Relaxed crystal structures

Cu2InGaSe4 (I-4), relaxed in r2SCAN:
{"group": "I-4", "cell": {"a": 5.702, "c": 11.402}, "sites": [["Cu", "2a", 0, 0, 0], ["Cu", "2c", 0, 0.5, 0.25], ["In", "2b", 0, 0, 0.5], ["Ga", "2d", 0, 0.5, 0.75], ["Se", "8g", 0.2337, 0.2356, 0.1309]]}

CuIn5Se8 (P-42m), relaxed in r2SCAN:
{"group": "P-42m", "cell": {"a": 5.827, "c": 11.632}, "sites": [["Cu", "1a", 0, 0, 0], ["In", "1b", 0.5, 0.5, 0.5], ["In", "4m", 0, 0.5, 0.2381], ["Se", "4n", 0.2298, 0.2298, 0.3827], ["Se", "4n", 0.2547, 0.2547, 0.8941]]}

In2Se3 (P61), relaxed in r2SCAN:
{"group": "P6_1", "cell": {"a": 7.268, "c": 19.604}, "sites": [["In", "6a", 0.0028, 0.3045, 0], ["In", "6a", 0.0137, 0.6653, 0.1377], ["Se", "6a", 0.037, 0.6705, 0.353], ["Se", "6a", 0.0289, 0.6834, 0.0031], ["Se", "6a", 0.068, 0.34, 0.1442]]}

In6Se7 (P21/m), relaxed in r2SCAN:
{"group": "P2_1/m", "cell": {"a": 9.533, "b": 4.088, "c": 17.932, "beta": 100.88}, "sites": [["In", "2e", 0.0178, 0.25, 0.1033], ["In", "2e", 0.0749, 0.25, 0.6283], ["In", "2e", 0.3287, 0.25, 0.9673], ["In", "2e", 0.479, 0.25, 0.7746], ["In", "2e", 0.6461, 0.25, 0.4523], ["In", "2e", 0.8205, 0.25, 0.6852], ["Se", "2e", 0.1218, 0.25, 0.8446], ["Se", "2e", 0.1661, 0.25, 0.4974], ["Se", "2e", 0.2365, 0.25, 0.2283], ["Se", "2e", 0.5304, 0.25, 0.092], ["Se", "2e", 0.5586, 0.25, 0.5915], ["Se", "2e", 0.7485, 0.25, 0.3183], ["Se", "2e", 0.8306, 0.25, 0.967]]}

In4Se3 (Pnnm), relaxed in r2SCAN:
{"group": "Pnnm", "cell": {"a": 12.475, "b": 15.627, "c": 4.109}, "sites": [["In", "4g", 0.0274, 0.1889, 0], ["In", "4g", 0.1084, 0.4261, 0], ["In", "4g", 0.1442, 0.0373, 0], ["In", "4g", 0.16, 0.7112, 0], ["Se", "4g", 0.3442, 0.4308, 0], ["Se", "4g", 0.3478, 0.0995, 0], ["Se", "4g", 0.3592, 0.7716, 0]]}

Ga2Se3 (Cc), relaxed in r2SCAN:
{"group": "Cc", "cell": {"a": 6.727, "b": 11.829, "c": 6.696, "beta": 108.6}, "sites": [["Ga", "4a", 0, 0.085, 0], ["Ga", "4a", 0.032, 0.2514, 0.5036], ["Se", "4a", 0.1342, 0.4146, 0.3631], ["Se", "4a", 0.145, 0.2565, 0.8898], ["Se", "4a", 0.1617, 0.0782, 0.3849]]}

CuIn3Se5 (P1), relaxed in r2SCAN:
{"group": "P1", "cell": {"a": 5.793, "b": 7.119, "c": 7.143, "alpha": 80.23, "beta": 66.17, "gamma": 66.18}, "sites": [["Cu", "1a", 0, 0, 0], ["In", "1a", 0.4281, 0.3691, 0.8033], ["In", "1a", 0.6522, 0.5835, 0.198], ["In", "1a", 0.8361, 0.8013, 0.5835], ["Se", "1a", 0.0867, 0.2573, 0.1156], ["Se", "1a", 0.2746, 0.4633, 0.4866], ["Se", "1a", 0.4506, 0.7055, 0.9016], ["Se", "1a", 0.6571, 0.9162, 0.2885], ["Se", "1a", 0.9141, 0.0932, 0.6882]]}

CuGa5Se8 (P-42m), relaxed in r2SCAN:
{"group": "P-42m", "cell": {"a": 5.467, "c": 11.195}, "sites": [["Cu", "1a", 0, 0, 0], ["Ga", "1b", 0.5, 0.5, 0.5], ["Ga", "4m", 0, 0.5, 0.2455], ["Se", "4n", 0.2351, 0.2351, 0.3837], ["Se", "4n", 0.2592, 0.2592, 0.8802]]}

Cu3In2GaSe6 (C2), relaxed in r2SCAN:
{"group": "C2", "cell": {"a": 8.107, "b": 11.491, "c": 12.828, "beta": 108.41}, "sites": [["Cu", "2a", 0, 0, 0], ["Cu", "2b", 0, 0.2508, 0.5], ["Cu", "4c", 0.1661, 0.502, 0.3288], ["Cu", "4c", 0.1717, 0.7517, 0.8412], ["In", "2a", 0, 0.501, 0], ["In", "2b", 0, 0.7516, 0.5], ["In", "4c", 0.1656, 1.0014, 0.3295], ["Ga", "4c", 0.1659, 0.2509, 0.8318], ["Se", "4c", 0.0745, 0.6287, 0.6802], ["Se", "4c", 0.0765, 0.8686, 0.1552], ["Se", "4c", 0.089, 0.3692, 0.1752], ["Se", "4c", 0.0968, 0.1321, 0.6652], ["Se", "4c", 0.2306, 0.3798, 0.4897], ["Se", "4c", 0.2326, 0.1303, -0.0034]]}

InGaSe3 (P61), relaxed in r2SCAN:
{"group": "P6_1", "cell": {"a": 7.067, "c": 18.953}, "sites": [["In", "6a", 0.0026, 0.3316, 0], ["Ga", "6a", 0.0168, 0.333, 0.6378], ["Se", "6a", 0.0098, 0.7132, 0.0094], ["Se", "6a", 0.0267, 0.6501, 0.3507], ["Se", "6a", 0.0456, 0.3651, 0.1501]]}
